Relaxed structures from a DFT study of an O vacancy near the interface of SiO2 on the polar faces of 4H-SiC

They can include metastable forms and reference structures, such as a clean host or a free molecule. Learned potentials proposed many of the starting structures, and made any amorphous part.

A periodic cell (C91H8O62Si120), relaxed in r2SCAN:
281
Lattice="11.0972 0 0 -0.4268 11.089 0 -0.8096 0.6209 25.9901" pbc="T T T"
C 4.068 4.621 0.517
C 4.941 1.623 0.64
C 3.172 7.606 0.622
C 7.967 1.022 0.738
C 0.972 5.284 0.721
C 6.161 6.848 0.697
C 8.278 9.015 0.686
C 2.325 10.544 0.746
C 10.857 0.099 0.752
C 1.894 2.367 0.751
C 10.019 3.036 0.782
C 7.039 3.873 0.775
C 9.184 6.051 0.813
C 0.185 8.273 0.795
C 5.309 9.8 0.772
Si 3.633 2.882 1.232
Si 2.756 5.836 1.169
Si 6.602 2.159 1.346
Si 5.745 5.114 1.296
Si 7.856 7.309 1.345
Si 4.879 8.069 1.325
Si 1.898 8.802 1.334
Si 7.038 10.304 1.267
Si 1.466 0.645 1.369
Si 0.611 3.562 1.378
Si 8.742 4.301 1.389
Si -0.223 6.569 1.429
Si 9.986 9.486 1.365
Si 4.04 11.028 1.351
Si 9.639 1.348 1.492
C 2.752 5.825 3.123
C 6.599 2.133 3.233
C 3.624 2.88 3.16
C 5.734 5.094 3.195
C 7.879 7.303 3.229
C 4.88 8.055 3.211
C 1.907 8.788 3.225
C 10.002 9.505 3.25
C 7.037 10.293 3.188
C 4.039 11.019 3.233
C 1.472 0.651 3.252
C 9.607 1.37 3.327
C 0.623 3.591 3.258
C 8.74 4.337 3.262
C -0.219 6.554 3.284
Si 5.314 3.368 3.84
Si 2.344 4.107 3.819
Si 4.451 6.324 3.819
Si 1.499 7.055 3.847
Si 6.594 8.553 3.833
Si 6.174 0.41 3.857
Si 3.188 1.159 3.852
Si 0.215 1.877 3.918
Si 8.303 2.613 3.889
Si 10.449 4.826 3.889
Si 7.443 5.577 3.853
Si 9.585 7.788 3.883
Si 3.608 9.29 3.859
Si 0.621 10.009 3.874
Si 8.73 10.733 3.895
C 5.315 3.36 5.742
C 2.345 4.106 5.732
C 7.447 5.577 5.745
C 4.456 6.324 5.725
C 1.495 7.056 5.744
C 6.592 8.546 5.734
C 6.172 0.397 5.752
C 3.185 1.153 5.757
C 0.203 1.878 5.794
C 8.301 2.611 5.771
C 10.447 4.831 5.769
C 9.588 7.79 5.768
C 3.608 9.286 5.755
C 0.622 10.012 5.771
C 8.727 10.736 5.778
Si 1.483 0.649 6.406
Si 9.582 1.375 6.391
Si 6.589 2.117 6.378
Si 3.614 2.872 6.385
Si 0.642 3.609 6.383
Si 8.732 4.341 6.374
Si 5.732 5.091 6.358
Si 2.764 5.825 6.379
Si -0.214 6.561 6.372
Si 7.868 7.309 6.363
Si 4.885 8.049 6.368
Si 1.907 8.781 6.388
Si 10.013 9.513 6.402
Si 7.018 10.258 6.396
Si 4.038 11.007 6.389
C 5.728 5.092 8.24
C 7.865 7.315 8.24
C 1.478 0.651 8.3
C 9.58 1.37 8.267
C 6.584 2.106 8.262
C 3.613 2.866 8.285
C 0.644 3.607 8.263
C 8.736 4.336 8.253
C 2.758 5.823 8.277
C -0.211 6.565 8.25
C 4.886 8.048 8.264
C 1.905 8.781 8.281
C 10.013 9.517 8.289
C 7.017 10.261 8.289
C 4.035 11.003 8.288
Si 6.996 3.839 8.837
Si 9.165 6.093 8.831
Si 7.877 0.897 8.925
Si 4.884 1.634 8.941
Si 1.909 2.381 8.932
Si 10.043 3.082 8.866
Si 4.033 4.59 8.914
Si 1.051 5.326 8.913
Si 6.164 6.814 8.883
Si 3.185 7.549 8.914
Si 0.197 8.284 8.913
Si 8.299 9.029 8.913
Si 5.311 9.769 8.923
Si 2.332 10.505 8.924
Si -0.664 11.245 8.925
C 10.055 3.064 10.734
C 6.988 3.829 10.687
C 9.164 6.095 10.679
C 7.88 0.9 10.841
C 1.905 2.388 10.841
C 4.035 4.591 10.819
C 1.046 5.32 10.822
C 6.163 6.813 10.776
C 3.185 7.55 10.817
C 0.191 8.278 10.81
C 8.297 9.027 10.812
C 5.313 9.771 10.828
C 2.327 10.506 10.816
C -0.669 11.249 10.825
C 4.88 1.634 10.869
Si 8.735 4.329 11.111
Si 1.472 0.655 11.433
Si 5.771 5.074 11.378
Si 2.757 5.823 11.448
Si -0.258 6.539 11.409
Si 7.88 7.276 11.385
Si 4.893 8.046 11.447
Si 1.896 8.781 11.437
Si 10.01 9.521 11.434
Si 9.584 1.392 11.492
Si 6.607 2.146 11.455
Si 3.598 2.884 11.501
Si 0.607 3.602 11.48
Si 7.023 10.26 11.464
Si 4.024 10.983 11.486
C 8.743 4.305 12.834
C 1.474 0.658 13.294
C 5.81 5.063 13.253
C 2.772 5.839 13.347
C -0.285 6.508 13.311
C 7.895 7.244 13.271
C 1.879 8.779 13.319
C 10.014 9.527 13.319
C 6.619 2.16 13.381
C 4.9 8.04 13.37
C 7.016 10.251 13.366
C 4.023 10.967 13.409
C 9.574 1.404 13.505
C 3.578 2.904 13.46
C 0.571 3.61 13.454
Si 7.632 5.414 13.793
Si 8.351 2.855 13.908
Si 5.339 3.394 13.939
Si 10.189 4.772 13.873
Si 4.538 6.29 13.873
Si 1.421 7.05 13.913
Si 9.588 7.773 13.865
Si 6.633 8.482 13.94
Si 0.62 10.024 13.923
Si 6.167 0.419 13.978
Si 3.169 1.134 13.975
Si 0.222 1.855 14.031
Si 3.563 9.207 14.044
Si 8.716 10.706 14.039
Si 2.264 4.188 14.078
C 8.701 4.394 15.154
H 1.287 7.104 15.366
O 4.759 6.194 15.497
O 9.492 7.821 15.498
O 6.043 0.494 15.597
O 2.986 1.025 15.614
O 5.471 3.619 15.568
O 6.889 8.43 15.573
O 0.692 10.207 15.571
O 0.446 1.658 15.691
O 2.118 4.514 15.712
O 3.377 8.974 15.676
O 8.674 10.322 15.673
Si 1.556 0.551 16.238
H 8.665 4.438 16.236
Si 8.371 8.779 16.184
Si 5.236 4.962 16.432
Si 6.404 0.821 17.122
Si 2.516 5.213 17.142
O 7.757 1.695 17.154
O 2.507 6.838 17.158
Si 3.173 8.325 17.167
H -0.461 1.795 17.338
O 6.487 5.368 17.355
O 4.03 4.725 17.467
O 8.455 8.392 17.733
O 1.656 0.481 17.841
O 4.663 8.253 17.812
O 6.199 10.47 17.84
O 5.25 1.7 17.854
O 10.203 1.583 18.176
O 2.261 9.247 18.152
Si 8.717 2.159 18.376
O 8.709 3.773 18.429
O 1.659 4.625 18.385
Si 5.545 9.271 18.704
Si 9.689 5.066 18.882
Si 6.381 5.312 18.984
Si 1.528 10.441 18.986
Si 4.972 2.528 19.224
Si 8.084 7.792 19.186
O 3.414 2.917 19.294
O 6.019 3.773 19.431
O 7.823 6.134 19.375
O 6.658 8.444 19.525
H 5.336 6.144 19.572
O 0.125 9.957 19.634
O 8.136 1.485 19.74
Si 2.142 3.789 19.705
O 4.616 9.902 19.818
O 0.897 2.89 20.227
O 9.233 8.264 20.196
O 2.44 11.045 20.215
O 5.127 1.453 20.421
O 9.997 4.602 20.459
Si 10.102 9.539 20.726
Si 4.013 11.095 20.679
O 2.565 4.765 20.949
O 9.091 10.748 21.097
Si 8.72 1.075 21.194
Si -0.298 3.425 21.217
O 9.805 2.215 21.621
O 1.023 6.676 21.777
O -0.25 9.003 22.062
O 7.438 0.955 22.21
Si 1.674 5.254 22.214
O 4.527 10.81 22.191
O 0.499 4.135 22.473
Si 0.17 7.623 22.767
Si 5.679 11.587 23.053
O 9.939 6.779 23.202
O 2.504 5.559 23.573
O 5.302 1.638 23.848
O 8.822 4.441 24.095
O 1.11 7.919 24.059
O 4.054 3.698 24.209
O 2.67 1.54 24.343
O 9.775 2.028 24.302
O 5.087 5.968 24.32
O 3.93 8.152 24.265
O 6.672 8.24 24.272
O 2.392 10.088 24.325
O 8.717 10.37 24.321
O 6.168 10.648 24.263
O 0.012 11.238 24.322
Si 9.576 5.858 24.472
Si 3.673 5.176 24.627
Si 4.099 2.204 24.743
Si 5.322 7.498 24.819
Si 2.433 8.535 24.761
Si 7.316 9.669 24.819
Si 1.515 11.299 24.891
Si 9.642 11.621 24.875
Si 8.807 3.106 25.045
O 7.469 2.11 25.331
O -0.104 5.65 25.281
O 8.532 6.742 25.353
H 1.004 3.001 25.645
H 6.261 4.485 25.671
H -0.643 8.845 25.69
H 4.47 10.43 25.669

A periodic cell (C91H8O62Si120), relaxed in r2SCAN:
281
Lattice="11.0972 0 0 -0.4268 11.089 0 -0.8096 0.6209 25.9901" pbc="T T T"
C 4.066 4.639 0.492
C 4.941 1.638 0.632
C 3.177 7.628 0.615
C 7.97 1.045 0.723
C 1.893 2.384 0.748
C 0.979 5.305 0.716
C 6.165 6.865 0.686
C 8.283 9.031 0.685
C 2.326 10.563 0.746
C 10.859 0.114 0.75
C 10.022 3.055 0.772
C 7.04 3.893 0.764
C 9.19 6.07 0.803
C 0.191 8.291 0.792
C 5.313 9.818 0.769
Si 3.634 2.9 1.221
Si 2.761 5.856 1.159
Si 6.604 2.177 1.335
Si 5.745 5.132 1.28
Si 7.861 7.324 1.338
Si 4.885 8.087 1.32
Si 1.903 8.821 1.331
Si 7.042 10.324 1.257
Si 4.043 11.046 1.348
Si 1.467 0.663 1.368
Si 0.613 3.581 1.371
Si 8.745 4.32 1.378
Si -0.218 6.588 1.424
Si 9.99 9.502 1.363
Si 9.642 1.367 1.482
C 2.759 5.843 3.116
C 1.477 0.668 3.249
C 6.603 2.15 3.224
C 3.629 2.898 3.152
C 5.737 5.111 3.183
C 7.884 7.319 3.223
C 4.887 8.072 3.205
C 1.914 8.805 3.221
C 10.008 9.521 3.247
C 7.043 10.311 3.18
C 4.044 11.036 3.229
C 9.611 1.387 3.318
C 0.628 3.609 3.251
C 8.744 4.355 3.252
C -0.213 6.571 3.278
Si 3.194 1.177 3.846
Si 5.319 3.386 3.832
Si 2.35 4.125 3.811
Si 7.447 5.593 3.844
Si 4.458 6.34 3.813
Si 1.506 7.071 3.841
Si 6.601 8.571 3.826
Si 6.18 0.428 3.851
Si 0.219 1.894 3.91
Si 8.307 2.631 3.88
Si 10.454 4.843 3.882
Si 9.59 7.804 3.878
Si 3.616 9.306 3.854
Si 0.627 10.025 3.87
Si 8.735 10.75 3.888
C 6.18 0.414 5.746
C 5.323 3.377 5.735
C 2.353 4.122 5.726
C 7.453 5.593 5.738
C 4.465 6.34 5.72
C 1.504 7.071 5.739
C 6.6 8.563 5.728
C 3.194 1.169 5.752
C 0.21 1.893 5.787
C 8.307 2.628 5.763
C 10.453 4.846 5.762
C 9.595 7.805 5.762
C 3.618 9.301 5.751
C 0.631 10.027 5.767
C 8.734 10.752 5.771
Si 1.491 0.665 6.398
Si 9.589 1.391 6.382
Si 6.596 2.134 6.373
Si 3.623 2.889 6.38
Si 0.65 3.624 6.375
Si 8.738 4.357 6.367
Si 5.74 5.107 6.354
Si 2.773 5.841 6.374
Si -0.206 6.575 6.365
Si 7.875 7.324 6.357
Si 4.895 8.064 6.365
Si 1.918 8.795 6.383
Si 10.02 9.529 6.394
Si 7.026 10.275 6.39
Si 4.048 11.023 6.385
C 8.743 4.351 8.246
C 5.739 5.107 8.239
C -0.201 6.578 8.243
C 7.874 7.329 8.235
C 1.49 0.666 8.29
C 9.588 1.386 8.258
C 6.594 2.122 8.259
C 3.625 2.881 8.281
C 0.655 3.622 8.256
C 2.771 5.838 8.274
C 4.898 8.061 8.262
C 1.918 8.794 8.275
C 10.022 9.532 8.28
C 7.026 10.276 8.285
C 4.047 11.017 8.285
Si 7.004 3.853 8.838
Si 9.174 6.108 8.825
Si 7.886 0.912 8.92
Si 4.895 1.648 8.939
Si 1.922 2.396 8.924
Si 10.051 3.099 8.853
Si 4.045 4.604 8.915
Si 1.065 5.341 8.906
Si 6.175 6.827 8.885
Si 3.2 7.562 8.913
Si 0.209 8.298 8.9
Si 8.308 9.043 8.905
Si 5.322 9.781 8.924
Si 2.344 10.519 8.916
Si -0.653 11.261 8.912
C 10.062 3.082 10.718
C 6.997 3.841 10.69
C 9.174 6.109 10.674
C 7.889 0.914 10.837
C 1.921 2.402 10.833
C 4.05 4.603 10.824
C 1.065 5.334 10.814
C 6.177 6.823 10.783
C 3.204 7.563 10.82
C 0.205 8.29 10.793
C 8.308 9.04 10.804
C 5.324 9.78 10.833
C 2.341 10.52 10.807
C -0.656 11.267 10.808
C 4.893 1.646 10.872
Si 8.744 4.344 11.108
Si 1.485 0.669 11.419
Si 5.783 5.086 11.392
Si -0.242 6.551 11.393
Si 7.893 7.29 11.387
Si 1.908 8.794 11.423
Si 10.025 9.536 11.409
Si 9.597 1.411 11.472
Si 6.618 2.158 11.462
Si 3.614 2.896 11.506
Si 0.616 3.613 11.458
Si 2.776 5.838 11.452
Si 4.913 8.054 11.464
Si 7.035 10.271 11.462
Si 4.036 10.995 11.488
C 8.751 4.322 12.833
C 1.489 0.67 13.278
C 5.827 5.074 13.274
C -0.266 6.518 13.29
C 7.914 7.258 13.279
C 1.892 8.791 13.298
C 10.03 9.544 13.284
C 6.631 2.169 13.399
C 0.576 3.615 13.413
C 2.794 5.852 13.357
C 4.929 8.046 13.406
C 7.034 10.265 13.362
C 4.035 10.979 13.414
C 9.592 1.427 13.47
C 3.595 2.917 13.476
Si 7.649 5.429 13.802
Si 9.614 7.792 13.837
Si 8.368 2.868 13.901
Si 10.209 4.784 13.854
Si 4.562 6.293 13.921
Si 1.434 7.066 13.898
Si 0.632 10.037 13.9
Si 6.183 0.421 13.993
Si 3.175 1.142 13.979
Si 0.237 1.865 14.006
Si 5.362 3.409 13.977
Si 2.255 4.193 14.046
Si 6.673 8.503 13.975
Si 3.571 9.214 14.033
Si 8.743 10.74 13.992
C 8.734 4.407 15.156
H 1.272 7.141 15.345
O 9.566 7.867 15.467
O 0.681 10.212 15.548
O 6.078 0.443 15.613
O 2.966 1.027 15.612
O 5.536 3.635 15.61
O 4.791 6.167 15.553
O 6.996 8.484 15.61
O 8.75 10.413 15.628
O 0.439 1.663 15.669
O 1.986 4.503 15.658
O 3.344 8.962 15.651
Si 1.536 0.547 16.238
H 8.715 4.456 16.241
Si 8.5 8.88 16.167
Si 5.188 4.925 16.526
H 10.396 1.943 17.089
Si 2.409 5.159 17.088
O 2.492 6.774 17.094
Si 3.12 8.274 17.116
Si 6.257 0.775 17.174
O 7.431 1.883 17.306
O 3.874 4.555 17.395
O 6.24 5.339 17.679
O 8.772 8.632 17.72
O 4.894 1.426 17.793
O 4.592 8.238 17.769
O 1.214 11.507 17.84
O 6.186 10.436 17.888
O 10 1.778 17.955
O 2.122 9.119 18.073
O 1.494 4.644 18.317
Si 8.563 2.351 18.371
O 8.623 3.988 18.501
Si 5.624 9.105 18.65
Si 1.474 10.321 18.947
Si 8.363 7.744 19.03
O 6.764 8.064 19.131
Si 4.521 2.235 19.156
O 2.955 2.637 19.258
Si 5.803 5.075 19.266
O 5.457 3.507 19.401
Si 8.6 5.298 19.504
Si 1.857 3.755 19.639
O 0.048 9.986 19.619
H 4.712 5.941 19.702
O 8.131 1.617 19.754
O 4.848 9.629 19.95
O 0.475 3.095 20.16
O 7.117 5.309 20.188
O 2.477 10.671 20.192
O 4.896 1.22 20.348
O 9.103 8.465 20.278
O 9.717 4.959 20.641
Si 4.033 10.796 20.684
Si 10.06 9.671 20.777
O 2.418 4.689 20.871
Si 8.653 1.213 21.224
O 9.177 10.976 21.175
Si -0.572 3.684 21.263
O 9.534 2.497 21.713
O 1.051 6.757 21.742
O -0.258 9.081 22.078
O 7.346 0.954 22.173
Si 1.632 5.296 22.162
O 4.524 10.67 22.225
O 0.366 4.292 22.465
Si 0.182 7.687 22.749
Si 5.632 11.54 23.049
O 9.965 6.828 23.198
O 2.518 5.532 23.499
O 5.23 1.587 23.817
O 1.134 7.953 24.04
O 8.845 4.472 24.088
O 4.097 3.711 24.206
O 9.776 2.041 24.306
O 5.079 5.996 24.297
O 3.937 8.186 24.257
O 6.678 8.258 24.265
O 2.405 10.13 24.328
O 8.72 10.382 24.318
O 6.18 10.673 24.286
O 0.009 11.244 24.322
O 2.627 1.592 24.355
Si 9.599 5.893 24.459
Si 3.673 5.188 24.591
Si 4.081 2.215 24.735
Si 5.324 7.519 24.807
Si 2.446 8.573 24.757
Si 7.324 9.68 24.82
Si 1.508 11.328 24.894
Si 9.642 11.633 24.875
Si 8.809 3.131 25.033
O 7.456 2.149 25.314
O -0.085 5.677 25.273
O 8.552 6.771 25.345
H 1.002 3.015 25.642
H 6.262 4.501 25.66
H -0.638 8.865 25.686
H 4.472 10.45 25.666

A periodic cell (C91H8O62Si120, charge +1, net moment 1 μB), relaxed in r2SCAN:
281
Lattice="11.0972 0 0 -0.4268 11.089 0 -0.8096 0.6209 25.9901" pbc="T T T"
C 4.069 4.624 0.517
C 4.939 1.626 0.641
C 3.173 7.609 0.625
C 7.966 1.024 0.739
C 0.973 5.287 0.723
C 6.163 6.851 0.699
C 8.278 9.018 0.689
C 2.323 10.546 0.746
C 10.856 0.101 0.753
C 1.893 2.369 0.752
C 10.018 3.04 0.781
C 7.038 3.876 0.777
C 9.182 6.053 0.818
C 0.185 8.276 0.795
C 5.308 9.802 0.774
Si 3.631 2.885 1.236
Si 2.756 5.839 1.173
Si 6.602 2.162 1.348
Si 5.746 5.118 1.301
Si 4.88 8.072 1.33
Si 1.898 8.805 1.337
Si 7.036 10.307 1.272
Si 1.466 0.648 1.372
Si 0.611 3.564 1.381
Si 8.74 4.304 1.395
Si -0.224 6.572 1.432
Si 7.857 7.311 1.351
Si 9.986 9.488 1.37
Si 4.039 11.03 1.354
Si 9.637 1.351 1.495
C 2.751 5.828 3.124
C 6.598 2.136 3.234
C 3.623 2.883 3.161
C 5.733 5.097 3.197
C 7.877 7.306 3.232
C 4.88 8.058 3.213
C 1.906 8.791 3.225
C 7.036 10.296 3.189
C 4.037 11.022 3.234
C 1.471 0.654 3.253
C 9.606 1.373 3.328
C 0.622 3.594 3.259
C 8.738 4.34 3.265
C -0.221 6.557 3.285
C 10.001 9.508 3.252
Si 5.313 3.371 3.842
Si 2.342 4.11 3.82
Si 4.45 6.327 3.821
Si 1.498 7.058 3.848
Si 6.593 8.556 3.836
Si 6.172 0.413 3.858
Si 3.186 1.163 3.853
Si 0.213 1.88 3.918
Si 8.301 2.616 3.891
Si 10.448 4.829 3.891
Si 7.442 5.58 3.855
Si 9.584 7.791 3.886
Si 3.607 9.293 3.86
Si 0.62 10.012 3.875
Si 8.729 10.736 3.896
C 5.314 3.363 5.743
C 2.343 4.109 5.733
C 7.445 5.58 5.748
C 4.454 6.327 5.726
C 1.493 7.059 5.745
C 6.59 8.55 5.736
C 6.17 0.4 5.753
C 3.183 1.156 5.758
C 0.201 1.881 5.795
C 8.299 2.614 5.772
C 10.445 4.834 5.771
C 9.586 7.793 5.769
C 3.606 9.289 5.756
C 0.621 10.015 5.772
C 8.725 10.739 5.779
Si 1.481 0.652 6.405
Si 9.58 1.378 6.39
Si 6.587 2.12 6.378
Si 3.612 2.876 6.384
Si 0.64 3.612 6.382
Si 8.73 4.344 6.375
Si 5.731 5.095 6.358
Si 2.762 5.828 6.378
Si -0.216 6.564 6.371
Si 7.866 7.313 6.363
Si 4.884 8.052 6.368
Si 1.906 8.784 6.387
Si 10.011 9.517 6.401
Si 7.016 10.262 6.395
Si 4.036 11.01 6.388
C 5.726 5.095 8.242
C 7.863 7.318 8.242
C 1.476 0.654 8.3
C 9.577 1.374 8.268
C 6.582 2.11 8.264
C 3.611 2.869 8.286
C 0.642 3.61 8.264
C 8.733 4.339 8.255
C 2.756 5.826 8.278
C -0.213 6.568 8.251
C 4.884 8.051 8.265
C 1.903 8.784 8.281
C 10.011 9.521 8.29
C 7.015 10.265 8.29
C 4.032 11.006 8.289
Si 6.993 3.842 8.837
Si 9.162 6.097 8.829
Si 7.875 0.901 8.923
Si 4.882 1.637 8.938
Si 1.907 2.385 8.929
Si 10.04 3.086 8.863
Si 4.032 4.593 8.912
Si 1.05 5.329 8.909
Si 6.162 6.817 8.882
Si 3.183 7.552 8.911
Si 0.195 8.287 8.909
Si 8.297 9.032 8.909
Si 5.309 9.772 8.92
Si 2.329 10.508 8.921
Si -0.666 11.249 8.922
C 10.052 3.069 10.735
C 6.984 3.832 10.691
C 9.16 6.098 10.68
C 7.877 0.904 10.843
C 1.903 2.391 10.842
C 4.033 4.594 10.821
C 1.045 5.323 10.821
C 6.16 6.816 10.778
C 3.182 7.554 10.817
C 0.188 8.281 10.809
C 8.295 9.031 10.812
C 5.31 9.775 10.828
C 2.323 10.51 10.816
C -0.671 11.253 10.825
C 4.878 1.638 10.871
Si 8.732 4.333 11.11
Si 1.469 0.659 11.429
Si 5.768 5.078 11.377
Si 2.754 5.827 11.442
Si -0.26 6.542 11.4
Si 7.878 7.28 11.381
Si 4.891 8.05 11.441
Si 1.893 8.785 11.431
Si 10.008 9.525 11.427
Si 9.582 1.396 11.484
Si 6.603 2.149 11.453
Si 3.596 2.887 11.496
Si 0.605 3.605 11.473
Si 7.02 10.263 11.459
Si 4.02 10.987 11.48
C 8.738 4.309 12.837
C 1.471 0.661 13.296
C 5.806 5.068 13.262
C 2.769 5.842 13.345
C -0.286 6.51 13.305
C 7.893 7.248 13.273
C 1.876 8.783 13.317
C 10.011 9.531 13.317
C 6.614 2.163 13.393
C 4.898 8.046 13.371
C 7.014 10.254 13.366
C 4.018 10.972 13.407
C 9.571 1.41 13.503
C 3.576 2.907 13.461
C 0.569 3.613 13.455
Si 7.629 5.42 13.791
Si 8.35 2.857 13.905
Si 5.333 3.398 13.941
Si 10.19 4.776 13.865
Si 4.53 6.298 13.865
Si 1.418 7.053 13.902
Si 9.589 7.776 13.852
Si 6.631 8.486 13.936
Si 0.618 10.027 13.919
Si 6.162 0.417 13.97
Si 3.164 1.137 13.973
Si 0.218 1.859 14.024
Si 3.559 9.214 14.033
Si 8.715 10.714 14.026
Si 2.264 4.189 14.067
C 8.705 4.4 15.155
H 1.277 7.105 15.355
O 4.736 6.211 15.5
O 9.502 7.821 15.493
O 6.034 0.461 15.597
O 2.979 1.032 15.617
O 5.453 3.63 15.584
O 6.895 8.435 15.58
O 0.687 10.207 15.573
O 0.432 1.658 15.693
O 2.134 4.507 15.713
O 3.376 8.988 15.673
O 8.679 10.338 15.672
Si 1.549 0.552 16.234
H 8.672 4.446 16.238
Si 8.385 8.794 16.155
Si 5.205 4.979 16.421
Si 6.353 0.797 17.118
Si 2.5 5.229 17.128
O 2.475 6.85 17.146
Si 3.15 8.33 17.146
O 7.694 1.699 17.178
H -0.525 1.801 17.203
O 6.458 5.4 17.369
O 4.021 4.766 17.5
O 8.505 8.402 17.717
O 1.639 0.482 17.842
O 5.178 1.668 17.829
O 4.633 8.232 17.816
O 6.173 10.462 17.87
O 10.195 1.674 18.091
O 2.246 9.244 18.145
Si 8.691 2.117 18.366
O 1.609 4.67 18.366
O 8.608 3.763 18.492
Si 5.512 9.245 18.705
Si 6.299 5.261 18.969
Si 1.514 10.434 18.975
Si 4.874 2.483 19.196
Si 9.336 5.02 19.185
Si 8.108 7.845 19.157
O 3.322 2.894 19.264
O 7.932 6.081 19.319
O 5.927 3.745 19.405
O 6.64 8.356 19.474
O 0.106 9.953 19.626
O 8.165 1.462 19.747
Si 2.078 3.815 19.679
H 5.447 6.177 19.704
O 4.632 9.852 19.869
O 0.778 2.978 20.182
O 9.241 8.244 20.198
O 2.431 11.011 20.212
O 5.078 1.429 20.393
O 9.847 4.632 20.652
Si -0.981 9.533 20.743
Si 3.997 11.061 20.695
O 2.543 4.751 20.933
O 9.081 10.723 21.104
Si 8.708 1.046 21.219
Si -0.327 3.419 21.297
O 9.789 2.196 21.642
O 1.001 6.652 21.77
O -0.239 8.986 22.062
O 7.413 0.941 22.199
Si 1.688 5.253 22.224
O 4.508 10.812 22.207
O 0.514 4.123 22.501
Si 0.174 7.606 22.785
Si 5.662 11.583 23.074
O 9.933 6.774 23.204
O 2.526 5.569 23.56
O 5.298 1.649 23.848
O 8.832 4.435 24.084
O 1.125 7.903 24.056
O 4.043 3.699 24.203
O 2.67 1.537 24.338
O 9.774 2.029 24.301
O 5.094 5.971 24.318
O 3.934 8.154 24.264
O 6.674 8.245 24.268
O 2.382 10.084 24.319
O 8.711 10.378 24.315
O 6.164 10.647 24.27
O 0.009 11.241 24.318
Si 9.57 5.856 24.483
Si 3.683 5.179 24.637
Si 4.091 2.208 24.75
Si 5.327 7.5 24.824
Si 2.441 8.536 24.769
Si 7.318 9.669 24.827
Si 1.512 11.298 24.894
Si 9.642 11.623 24.882
Si 8.806 3.106 25.05
O 7.469 2.11 25.329
O -0.104 5.659 25.28
O 8.519 6.733 25.355
H 1.004 3.003 25.646
H 6.264 4.488 25.672
H -0.645 8.85 25.69
H 4.467 10.432 25.671
